Relaxed point defects in BiCuS (P1)

Each is one defect in a periodic cell, named by the atoms that it adds and removes. Nearby atoms may have rearranged, and its site needn't be the most stable one. Unless it was free, the lattice is the bulk crystal's, which may come from another functional.

One interstitial C atom (Bi16CCu16S16, charge +2), loosely relaxed in r2SCAN:
49
Lattice="8.1744 -0.5777 -6.3751 5.2093 6.8724 5.992 5.7702 -10.9893 0.1843" pbc="T T T"
Bi 13.852 -11.399 -6.101
Cu 9.135 -3.059 -4.935
Cu 11.972 -8.56 -4.765
Bi 13.331 -4.927 -2.964
S 9.125 -2.325 -2.795
S 13.261 -2.275 -2.829
S 11.875 -7.888 -2.606
S 5.002 -2.579 -2.646
Bi 10.292 0.451 -2.593
S 7.887 -8.122 -2.524
S 15.797 -7.155 -2.531
Bi 9.507 -5.06 -2.334
Bi 5.967 0.421 -2.299
C 15.453 -5.387 -2.182
Cu 12.145 3.533 -1.96
Cu 11.185 -2.148 -1.88
Cu 15.286 -2.011 -1.884
Cu 7.089 -2.334 -1.8
Cu 13.872 -8.017 -1.58
Cu 9.898 -7.86 -1.554
Bi 8.332 0.396 -0.296
Bi 12.404 0.644 -0.308
Bi 7.404 -5.162 -0.09
Bi 11.679 -5.023 -0.051
Bi 3.252 -5.348 0.114
Bi 15.033 -4.993 0.108
Bi 4.158 0.429 0.211
S 15.213 -2.323 0.337
S 12.312 3.261 0.296
S 11.258 -2.461 0.408
S 7.143 -2.574 0.458
S 8.226 2.987 0.475
S 3.028 -2.736 0.569
S 9.84 -7.94 0.737
S 5.848 -8.193 0.764
Cu 10.298 3.619 1.186
Cu 5.106 -2.264 1.338
Cu 9.21 -2.106 1.267
Cu 13.246 -1.857 1.303
Cu 6.188 3.459 1.293
Cu 7.82 -7.491 1.701
S 9.092 -1.356 3.428
Bi 9.37 -4.03 3.541
S 6.059 4.056 3.474
Bi 10.424 1.597 3.745
Bi 6.348 1.418 3.841
Bi 13.102 -3.906 4.09
Cu 8.156 4.224 4.303
Cu 11.091 -1.233 4.495

One interstitial C atom (Bi16CCu16S16), loosely relaxed in r2SCAN:
49
Lattice="8.1744 -0.5777 -6.3751 5.2093 6.8724 5.992 5.7702 -10.9893 0.1843" pbc="T T T"
Bi 8.377 -0.35 -5.97
Cu 9.134 -3.16 -4.86
Cu 12.013 -8.346 -4.778
S 13.179 -2.266 -2.834
S 4.962 -2.618 -2.68
S 9.104 -2.418 -2.711
S 7.842 -8.118 -2.586
S 11.9 -7.918 -2.572
Bi 10.311 0.581 -2.575
S 16.008 -7.739 -2.535
Bi 13.851 -4.894 -2.512
Bi 9.462 -5.098 -2.429
Bi 6.019 0.393 -2.405
Cu 15.229 -2.071 -1.933
Cu 7.027 -2.392 -1.801
Cu 11.174 -2.296 -1.776
Cu 9.858 -7.925 -1.626
Cu 13.942 -7.698 -1.649
Cu 12.051 4.146 -1.489
C 17.416 -4.958 -0.763
Bi 12.487 0.426 -0.387
Bi 8.279 0.398 -0.294
Bi 11.602 -5.119 -0.225
Bi 7.476 -5.23 -0.065
Bi 4.105 0.324 0.01
Bi 3.244 -5.325 0.063
Bi 15.476 -4.796 0.316
S 15.247 -2.146 0.347
S 8.166 2.944 0.441
S 12.331 2.914 0.425
S 3.001 -2.74 0.549
S 7.109 -2.648 0.468
S 11.165 -2.605 0.494
S 5.859 -8.065 0.697
S 9.875 -8.046 0.652
Cu 9.127 -1.936 1.238
Cu 13.197 -1.887 1.232
Cu 10.254 3.296 1.224
Cu 5.071 -2.312 1.376
Cu 6.133 3.474 1.357
Cu 7.888 -7.575 1.616
S 9.04 -1.232 3.404
Bi 8.948 -3.996 3.459
S 5.954 4.103 3.553
Bi 6.367 1.449 3.77
Bi 10.49 1.574 3.779
Bi 12.866 -3.916 3.929
Cu 8.093 4.332 4.246
Cu 11.049 -1.267 4.423

One interstitial C atom (Bi16CCu16S16, charge +4), relaxed in r2SCAN:
49
Lattice="8.1744 -0.5777 -6.3751 5.2093 6.8724 5.992 5.7702 -10.9893 0.1843" pbc="T T T"
Cu 9.132 -3.187 -4.994
Cu 11.949 -8.474 -4.726
S 13.165 -1.823 -2.954
S 9.098 -2.391 -2.84
S 7.701 -7.926 -2.675
S 5.083 -2.608 -2.686
S 11.505 -7.933 -2.573
S 16.276 -7.498 -2.635
Bi 13.782 -4.715 -2.592
Bi 9.989 0.379 -2.481
Bi 9.402 -5.097 -2.426
Bi 5.81 0.398 -2.326
C 14.86 -6.84 -2.231
Cu 11.147 -2.098 -1.916
Cu 15.148 -1.928 -1.921
Cu 7.124 -2.42 -1.753
Cu 9.53 -8.145 -1.471
Cu 13.327 -7.528 -1.434
Cu 13.177 3.573 -1.448
Bi 12.355 0.584 -0.5
Bi 11.62 -5.034 -0.304
Bi 3.147 -5.454 -0.075
Bi 7.38 -5.183 -0.105
Bi 15.696 -4.732 -0.145
Bi 8.059 0.344 -0.083
Bi 3.925 0.318 0.226
S 15.185 -2.204 0.344
Bi 0.512 0.178 0.296
S 11.174 -2.518 0.359
S 8.205 2.971 0.421
S 12.238 3.106 0.424
S 7.113 -2.627 0.495
S 3.053 -2.866 0.587
S 5.82 -8.2 0.81
S 9.838 -8.028 0.753
Cu 10.187 3.688 1.138
Cu 13.145 -1.803 1.178
Cu 6.17 3.512 1.17
Cu 9.178 -2.178 1.314
Cu 5.08 -2.299 1.402
Cu 7.822 -7.606 1.605
S 6.346 4.374 3.267
S 9.037 -1.427 3.458
Bi 6.239 1.477 3.626
Bi 13.125 -3.753 3.651
Bi 10.466 1.594 3.678
Bi 9.646 -3.974 3.889
Cu 8.311 4.272 4.33
Cu 11.036 -1.413 4.517

One interstitial C atom (Bi16CCu16S16, charge +1, atomic moments summing to 0.8 μB), loosely relaxed in r2SCAN:
49
Lattice="8.1744 -0.5777 -6.3751 5.2093 6.8724 5.992 5.7702 -10.9893 0.1843" pbc="T T T"
Bi 8.335 -0.313 -5.956
Cu 9.139 -3.073 -5.12
Cu 12.182 -8.29 -4.948
S 9.176 -2.712 -2.869
S 5.205 -2.642 -2.854
S 13.223 -2.467 -2.808
S 11.931 -7.964 -2.742
S 7.883 -8.367 -2.594
S 15.864 -7.819 -2.622
Bi 6.211 0.352 -2.435
Bi 10.383 0.602 -2.091
Cu 15.242 -2.029 -1.965
Cu 9.914 -7.888 -1.879
Cu 7.206 -2.409 -1.885
Cu 11.168 -2.288 -1.944
Bi 9.311 -5.151 -1.782
Cu 13.82 -7.589 -1.678
Bi 12.813 -4.932 -1.61
Cu 3.378 -2.562 -1.594
S 12.389 3.744 -0.242
Bi 4.176 -0.04 -0.132
Bi 6.835 -5.098 0.046
Bi 8.112 0.563 -0.021
S 11.193 -1.725 0.23
Bi 12.348 1.015 0.185
Bi 15.146 -4.615 0.319
S 15.285 -1.997 0.312
S 8.28 3.227 0.346
S 9.98 -8.077 0.405
S 7.153 -2.448 0.384
S 6.079 -8.039 0.622
S 3.087 -2.954 0.596
Bi 10.757 -4.66 0.931
Cu 10.445 3.791 0.897
Cu 9.198 -1.929 1.221
Cu 13.229 -1.682 1.156
Cu 6.304 3.702 1.301
Cu 5.134 -2.312 1.356
Cu 8.116 -7.512 1.57
C 10.135 -6.868 1.682
S 9.094 -1.573 3.464
Bi 10.329 1.53 3.459
S 6.495 3.805 3.542
Cu 4.216 4.098 3.583
Bi 12.876 -4.1 4.04
Bi 5.931 1.203 4.017
Bi 9.031 -4.115 4.376
Cu 11.107 -1.171 4.351
Bi 8.366 1.331 5.816

One interstitial Cl atom (Bi16ClCu16S16, charge -1), relaxed in r2SCAN:
49
Lattice="8.1744 -0.5777 -6.3751 5.2093 6.8724 5.992 5.7702 -10.9893 0.1843" pbc="T T T"
Bi 8.721 -0.122 -5.68
Cu 12.046 -8.22 -4.952
Cu 9.275 -3.001 -4.965
S 13.189 -2.24 -2.922
S 5.015 -2.594 -2.788
S 9.151 -2.586 -2.77
S 10.308 2.796 -2.759
S 11.961 -7.871 -2.715
S 7.927 -8.218 -2.559
Bi 6.532 0.447 -2.492
Bi 9.054 -5.231 -2.391
Bi 13.468 -4.928 -2.387
Cu 12.337 3.493 -2.037
Cu 14.004 -7.81 -1.852
Cu 7.083 -2.433 -1.932
Cu 11.213 -2.346 -1.845
Bi 10.368 0.36 -1.719
Cu 9.981 -7.948 -1.644
Bi 4.334 0.138 -0.347
Bi 6.917 -5.077 -0.204
Bi 11.268 -5.112 -0.248
S 8.257 3.27 0.231
S 12.385 3.607 0.206
Bi 15.032 -4.601 0.297
S 7.099 -2.397 0.338
S 15.19 -1.946 0.292
Bi 8.062 0.613 0.281
Bi 12.607 0.929 0.271
S 11.161 -2.469 0.404
S 3.058 -2.896 0.486
S 10.019 -8.295 0.593
S 5.992 -7.852 0.624
Cu 10.298 3.785 1.014
Cu 6.219 3.524 1.143
Cu 5.057 -2.145 1.238
Cu 13.146 -1.825 1.231
Cu 9.115 -2.342 1.396
Cu 8.053 -7.957 1.59
Cl 8.929 -5.008 1.864
Bi 10.227 1.538 3.242
S 6.16 4.038 3.329
S 9.085 -1.682 3.563
Bi 5.868 1.363 3.854
Bi 12.838 -3.986 4.018
Cu 8.221 4.319 4.229
Cu 11.103 -1.12 4.342
Cu 7.019 -1.336 4.386
Bi 9.321 -4.16 4.812
Bi 8.329 1.402 5.637

One interstitial Cl atom (Bi16ClCu16S16, charge +1), loosely relaxed in r2SCAN:
49
Lattice="8.1744 -0.5777 -6.3751 5.2093 6.8724 5.992 5.7702 -10.9893 0.1843" pbc="T T T"
Bi 10.947 -5.62 -5.431
Cu 11.966 -8.39 -4.952
Cu 9.159 -2.892 -4.943
Bi 9.956 0.607 -2.969
S 11.918 -7.975 -2.755
S 16.029 -7.748 -2.836
S 13.177 -2.799 -2.808
S 5.098 -2.676 -2.787
S 7.886 -8.219 -2.657
S 9.176 -2.52 -2.722
Bi 6.114 0.389 -2.464
Cu 15.162 -2.121 -2.069
Cu 12.369 3.319 -2.113
Cu 13.984 -7.666 -1.866
Cu 7.134 -2.362 -1.901
Cu 11.226 -2.344 -1.873
Cl 12.295 0.462 -1.909
Cu 9.916 -7.872 -1.746
Bi 9.025 -5.098 -1.745
Bi 12.915 -5.089 -1.424
Bi 8.383 0.55 -0.335
Bi 4.14 0.472 -0.103
S 12.36 3.554 0.13
Bi 5.91 -10.841 0.158
S 15.135 -1.874 0.161
S 8.285 3.185 0.213
Bi 6.594 -5.041 0.274
Bi 15.276 -4.556 0.399
S 2.98 -2.405 0.448
S 6.997 -2.35 0.359
S 11.066 -2.077 0.35
S 5.824 -8.138 0.521
S 9.947 -7.854 0.501
Bi 10.925 -4.653 1.013
Cu 10.315 3.691 0.997
Cu 13.131 -1.645 1.11
Cu 6.25 3.448 1.136
Cu 9.019 -1.896 1.215
Cu 7.85 -7.593 1.32
Cu 5.012 -2.185 1.322
Bi 13.034 1.166 1.335
S 9.03 -1.607 3.436
S 6.264 3.851 3.352
Bi 10.344 1.53 3.534
Bi 13.039 -4.073 3.667
Bi 7.244 1.333 4.002
Bi 8.84 -4.222 4.144
Cu 8.304 4.295 4.182
Cu 11.092 -1.283 4.279

One interstitial B atom (BBi16Cu16S16, charge +3), loosely relaxed in r2SCAN:
49
Lattice="8.1744 -0.5777 -6.3751 5.2093 6.8724 5.992 5.7702 -10.9893 0.1843" pbc="T T T"
Bi 11.134 -5.807 -5.719
Cu 9.223 -2.7 -4.811
Cu 12.031 -8.414 -4.666
S 5.089 -2.716 -2.76
S 13.077 -2.003 -2.805
Bi 6.392 0.443 -2.652
S 7.678 -8.051 -2.557
Bi 12.922 -4.738 -2.635
S 9.12 -2.424 -2.605
Bi 11.142 0.629 -2.625
S 11.673 -7.875 -2.51
S 10.357 3.2 -2.444
Bi 8.798 -5.138 -2.21
Cu 15.097 -1.964 -1.858
Cu 7.05 -2.417 -1.753
Cu 11.193 -2.299 -1.661
Cu 9.593 -7.932 -1.461
Cu 13.23 -7.155 -1.145
B 9.513 3.658 -0.874
Bi 8.797 -0.056 -0.737
Bi 14.995 -4.919 -0.283
Bi 4.473 0.25 -0.227
Bi 11.112 -5.082 -0.119
Bi 12.986 0.877 -0.017
Bi 5.947 -10.801 0.22
S 12.52 3.478 0.245
Bi 6.978 -5.133 0.312
S 15.206 -1.67 0.345
S 8.498 2.557 0.284
S 2.974 -2.507 0.538
S 6.966 -2.522 0.526
S 11.153 -2.505 0.586
S 5.836 -8.168 0.712
S 10.122 -8.183 0.719
Cu 10.416 3.673 1.026
Cu 7.987 -7.997 1.054
Cu 6.5 3.442 1.095
Cu 9.058 -2.073 1.289
Cu 13.183 -1.759 1.26
Cu 4.984 -2.034 1.405
S 6.35 4.088 3.248
S 8.887 -1.476 3.466
Bi 6.697 1.435 3.765
Bi 13.194 -3.849 3.855
Bi 9.033 -4.108 3.981
Bi 10.049 1.546 3.968
Cu 4.424 4.027 4.334
Cu 8.333 4.205 4.292
Cu 10.872 -1.226 4.438

One interstitial B atom (BBi16Cu16S16, charge +1), loosely relaxed in r2SCAN:
49
Lattice="8.1744 -0.5777 -6.3751 5.2093 6.8724 5.992 5.7702 -10.9893 0.1843" pbc="T T T"
Bi 8.4 -0.279 -5.566
Cu 9.257 -3.06 -5.057
Cu 11.986 -8.313 -4.874
S 5.204 -2.566 -2.931
S 9.171 -2.52 -2.866
S 13.264 -2.318 -2.827
S 11.881 -7.903 -2.657
S 7.868 -8.115 -2.559
S 10.254 3.095 -2.566
Bi 9.073 -5.248 -2.511
Bi 6.122 0.413 -2.387
Bi 10.038 0.384 -2.413
Bi 13.42 -4.928 -2.129
Cu 11.22 -2.283 -1.853
Cu 7.161 -2.471 -1.834
Cu 13.854 -7.812 -1.708
Cu 9.895 -7.955 -1.625
Bi 17.023 -4.754 -1.247
B 11.238 3.828 -1.182
Bi 12.424 0.289 -0.591
Bi 7.076 -5.211 -0.173
Bi 11.053 -5.132 -0.203
Bi 4.112 0.248 -0.046
Bi 8.123 0.512 -0.008
S 12.299 2.95 0.101
S 15.154 -1.977 0.298
S 8.249 3.175 0.346
S 3.103 -2.781 0.377
S 7.113 -2.539 0.417
S 11.086 -2.519 0.425
S 9.906 -8.109 0.65
Bi 14.632 -4.525 0.724
S 5.935 -7.993 0.791
Cu 10.376 4.016 0.794
Cu 6.17 3.524 1.105
Cu 13.084 -1.766 1.24
Cu 5.083 -2.272 1.346
Cu 9.095 -2.03 1.344
Cu 8.001 -7.597 1.669
S 6.376 4.11 3.295
S 9.155 -1.197 3.428
Bi 6.216 1.41 3.542
Bi 10.247 1.512 3.472
Bi 12.774 -3.893 4.128
Cu 8.452 4.467 4.094
Cu 7.149 -1.284 4.36
Cu 11.107 -1.195 4.523
Cu 5.123 4.897 4.886
Bi 8.312 1.484 5.779

One interstitial Ni atom (Bi16Cu16NiS16, charge +2), loosely relaxed in r2SCAN:
49
Lattice="8.1744 -0.5777 -6.3751 5.2093 6.8724 5.992 5.7702 -10.9893 0.1843" pbc="T T T"
Cu 9.104 -2.881 -4.854
Cu 12.016 -8.578 -4.773
S 13.101 -2.25 -2.802
Bi 10.981 0.494 -2.81
S 16.054 -7.609 -2.692
S 4.986 -2.55 -2.66
S 9.016 -2.365 -2.682
S 12.027 -7.852 -2.625
S 7.883 -8.1 -2.52
Bi 6.791 0.473 -2.408
Bi 9.058 -5.076 -2.278
Bi 13.165 -4.947 -2.319
Cu 15.131 -1.926 -1.875
Cu 12.368 3.552 -1.942
Cu 11.085 -2.138 -1.813
Cu 9.978 -7.862 -1.676
Cu 7.004 -2.407 -1.706
Cu 14.08 -7.8 -1.574
Ni 10.608 2.168 -0.913
Bi 15.354 -4.787 -0.2
Bi 4.594 0.248 -0.225
Bi 6.113 -10.953 -0.014
Bi 7.007 -5.196 0.048
Bi 11.124 -4.967 -0.012
Bi 8.702 0.684 0.016
Bi 12.511 0.686 0.115
Bi 2.948 -5.424 0.152
S 12.232 3.355 0.346
S 15.166 -2.202 0.39
S 11.065 -2.339 0.46
S 8.045 3.205 0.494
S 9.894 -8.191 0.585
S 2.904 -2.83 0.639
S 7.001 -2.608 0.552
S 5.88 -8.394 0.718
Cu 10.15 3.703 1.133
Cu 13.119 -1.906 1.307
Cu 5.992 3.531 1.317
Cu 4.951 -2.273 1.384
Cu 9.027 -2.018 1.352
Cu 7.904 -8.058 1.64
S 8.994 -1.339 3.517
S 6.167 4.069 3.472
Bi 13.458 -3.896 3.749
Bi 9.151 -4.048 3.811
Bi 6.052 1.361 3.751
Bi 10.132 1.638 3.751
Cu 8.231 4.193 4.378
Cu 11.04 -1.194 4.453

One interstitial Ni atom (Bi16Cu16NiS16, charge +4), loosely relaxed in r2SCAN:
49
Lattice="8.1744 -0.5777 -6.3751 5.2093 6.8724 5.992 5.7702 -10.9893 0.1843" pbc="T T T"
Bi 11.062 -5.939 -6.145
Cu 9.08 -2.924 -4.905
Cu 12.016 -8.579 -4.779
S 13.067 -2.248 -2.842
S 16.063 -7.647 -2.687
S 9.004 -2.462 -2.743
Bi 10.478 0.467 -2.669
S 12.036 -7.972 -2.612
S 4.983 -2.618 -2.647
S 7.913 -8.12 -2.543
Bi 13.272 -4.886 -2.37
Bi 6.938 0.408 -2.41
Bi 9.066 -5.178 -2.272
Cu 12.396 3.486 -1.994
Cu 15.109 -1.96 -1.897
Cu 11.054 -2.219 -1.826
Cu 7.027 -2.469 -1.741
Cu 9.991 -7.982 -1.632
Cu 14.075 -7.8 -1.641
Ni 10.502 2.288 -0.854
Bi 15.422 -4.688 -0.209
Bi 4.698 0.289 -0.153
Bi 11.207 -4.978 -0.085
Bi 6.242 -10.875 0.01
Bi 7.015 -5.205 0.07
Bi 8.68 0.727 0.247
Bi 12.348 0.746 0.184
S 12.2 3.458 0.278
S 11.057 -2.353 0.417
S 15.168 -2.108 0.357
S 8.102 3.332 0.415
S 2.884 -2.709 0.547
S 6.979 -2.58 0.484
S 9.916 -8.174 0.636
S 5.891 -8.317 0.683
Cu 10.178 3.72 1.187
Cu 9.01 -2.053 1.329
Cu 13.09 -1.887 1.285
Cu 6.081 3.528 1.278
Cu 4.935 -2.235 1.362
Cu 7.908 -8.064 1.641
S 6.171 4.024 3.446
S 8.988 -1.365 3.472
Bi 9.274 -4.024 3.816
Bi 13.599 -3.888 3.761
Bi 5.963 1.342 3.943
Bi 10.104 1.569 3.851
Cu 8.227 4.182 4.314
Cu 11.044 -1.252 4.422

One interstitial Ni atom (Bi16Cu16NiS16), loosely relaxed in r2SCAN:
49
Lattice="8.1744 -0.5777 -6.3751 5.2093 6.8724 5.992 5.7702 -10.9893 0.1843" pbc="T T T"
Cu 9.124 -3.032 -4.986
Cu 12.061 -8.647 -4.72
S 9.122 -2.474 -2.793
S 13.19 -2.31 -2.78
Bi 9.996 0.465 -2.821
S 16.133 -7.442 -2.678
S 5.088 -2.618 -2.687
S 7.933 -8.115 -2.579
S 12.053 -8.112 -2.531
Bi 9.115 -5.189 -2.32
Bi 13.245 -4.941 -2.256
Cu 11.112 -1.879 -1.868
Cu 15.239 -1.931 -1.912
Cu 12.444 3.696 -1.885
Cu 7.134 -2.493 -1.757
Bi 6.504 0.336 -1.824
Cu 9.984 -7.918 -1.66
Cu 14.126 -7.725 -1.657
Ni 10.563 2.215 -0.986
Bi 12.381 0.383 -0.694
Bi 15.368 -4.69 -0.08
Bi 2.968 -5.408 -0.004
Bi 7.15 -5.173 0.037
Bi 11.133 -4.991 -0.046
Bi 4.182 0.36 0.259
Bi 8.714 0.806 0.305
S 12.267 3.142 0.317
S 11.101 -2.382 0.398
S 15.217 -2.095 0.377
S 8.123 3.411 0.42
S 7.082 -2.531 0.496
S 9.855 -7.976 0.625
S 3.007 -2.793 0.557
S 5.88 -8.404 0.713
Cu 10.261 3.685 1.116
Cu 13.137 -1.798 1.214
Cu 6.057 3.685 1.229
Cu 5.038 -2.329 1.413
Cu 9.109 -1.988 1.352
Cu 7.845 -7.85 1.647
S 6.217 4.127 3.425
S 9.097 -1.3 3.509
Bi 6.316 1.428 3.51
Bi 8.993 -4.061 3.796
Bi 10.284 1.57 3.766
Bi 13.461 -3.92 3.866
Cu 8.298 4.231 4.285
Cu 11.153 -1.239 4.469
Bi 11.218 -4.168 5.939

One interstitial Ni atom (Bi16Cu16NiS16, charge +1, atomic moments summing to 0.7 μB), loosely relaxed in r2SCAN:
49
Lattice="8.1744 -0.5777 -6.3751 5.2093 6.8724 5.992 5.7702 -10.9893 0.1843" pbc="T T T"
Bi 11.117 -5.932 -6.02
Cu 9.098 -2.852 -4.86
Cu 12.04 -8.552 -4.797
Bi 10.941 0.501 -2.939
S 13.096 -2.261 -2.771
S 16.058 -7.605 -2.72
S 4.961 -2.609 -2.651
S 9.003 -2.436 -2.668
S 12.046 -7.876 -2.635
S 7.9 -8.151 -2.543
Bi 6.823 0.464 -2.385
Bi 8.996 -5.128 -2.255
Bi 13.16 -4.954 -2.336
Cu 12.361 3.561 -1.96
Cu 15.138 -1.924 -1.873
Cu 11.063 -2.109 -1.827
Cu 9.994 -7.877 -1.714
Cu 6.982 -2.418 -1.726
Cu 14.094 -7.806 -1.589
Ni 10.599 2.135 -0.973
Bi 15.373 -4.788 -0.178
Bi 0.396 0.055 -0.163
Bi 4.627 0.267 -0.206
Bi 11.123 -4.986 -0.03
Bi 8.749 0.672 0.037
Bi 6.969 -5.195 0.073
Bi 12.492 0.711 0.153
S 12.233 3.386 0.318
S 11.078 -2.339 0.447
S 15.196 -2.191 0.389
S 7.003 -2.593 0.538
S 8.067 3.213 0.478
S 9.907 -8.158 0.551
S 2.923 -2.721 0.645
S 5.892 -8.353 0.668
Cu 10.167 3.686 1.131
Cu 9.037 -2.02 1.339
Cu 13.135 -1.912 1.275
Cu 6.009 3.549 1.291
Cu 4.98 -2.209 1.402
Cu 7.914 -8.008 1.586
S 8.997 -1.363 3.51
S 6.159 4.021 3.459
Bi 9.146 -4.07 3.824
Bi 13.476 -3.941 3.769
Bi 5.937 1.34 3.878
Bi 10.027 1.603 3.865
Cu 11.059 -1.18 4.409
Cu 8.205 4.158 4.382

One interstitial Ni atom (Bi16Cu16NiS16, charge +3, atomic moments summing to 0.9 μB), loosely relaxed in r2SCAN:
49
Lattice="8.1744 -0.5777 -6.3751 5.2093 6.8724 5.992 5.7702 -10.9893 0.1843" pbc="T T T"
Bi 11.099 -5.978 -6.177
Cu 9.087 -2.891 -4.878
Cu 12.004 -8.572 -4.772
S 13.083 -2.26 -2.821
Bi 10.966 0.471 -2.771
S 16.068 -7.639 -2.689
S 4.993 -2.589 -2.667
S 9.01 -2.397 -2.712
S 12.025 -7.885 -2.616
S 7.888 -8.109 -2.518
Bi 6.81 0.457 -2.402
Bi 9.049 -5.097 -2.261
Bi 13.179 -4.93 -2.311
Cu 12.402 3.533 -1.972
Cu 15.116 -1.955 -1.885
Cu 11.068 -2.189 -1.81
Cu 9.98 -7.901 -1.652
Cu 7.018 -2.438 -1.722
Cu 14.089 -7.808 -1.612
Ni 10.593 2.203 -0.905
Bi 15.354 -4.742 -0.185
Bi 4.626 0.268 -0.21
Bi 6.126 -10.919 -0.007
Bi 11.12 -4.955 -0.003
Bi 7 -5.184 0.075
Bi 8.708 0.693 0.059
Bi 12.489 0.711 0.156
S 12.221 3.397 0.305
S 15.155 -2.163 0.379
S 6.979 -2.58 0.517
S 11.049 -2.327 0.45
S 8.071 3.253 0.45
S 9.905 -8.18 0.604
S 2.886 -2.783 0.595
S 5.878 -8.355 0.716
Cu 10.167 3.675 1.154
Cu 8.999 -2.003 1.34
Cu 13.098 -1.893 1.306
Cu 6.039 3.514 1.296
Cu 4.932 -2.243 1.368
Cu 7.907 -8.061 1.638
S 8.986 -1.35 3.506
S 6.185 4.043 3.455
Bi 9.161 -4.036 3.825
Bi 13.478 -3.892 3.761
Bi 6.061 1.345 3.793
Bi 10.122 1.6 3.794
Cu 8.25 4.175 4.349
Cu 11.036 -1.218 4.451
